Relaxed crystal structures

CuGeAsS (Cc), relaxed in HSE06:
{"group": "Cc", "cell": {"a": 7.765, "b": 7.77, "c": 6.626, "beta": 125.6}, "sites": [["Cu", "4a", 0, 0.1427, 0], ["Ge", "4a", 0.004, 0.3677, 0.4989], ["As", "4a", 0.1243, 0.1123, 0.7482], ["S", "4a", 0.1266, 0.3854, 0.2485]]}

Ge2N3H (Cmc21), relaxed in HSE06:
{"group": "Cmc2_1", "cell": {"a": 9.692, "b": 5.682, "c": 5.086}, "sites": [["Ge", "8b", 0.1727, 0.1631, 0], ["N", "4a", 0, 0.2748, 0.067], ["N", "8b", 0.2055, 0.1266, 0.6482], ["H", "4a", 0, 0.3904, 0.2193]]}
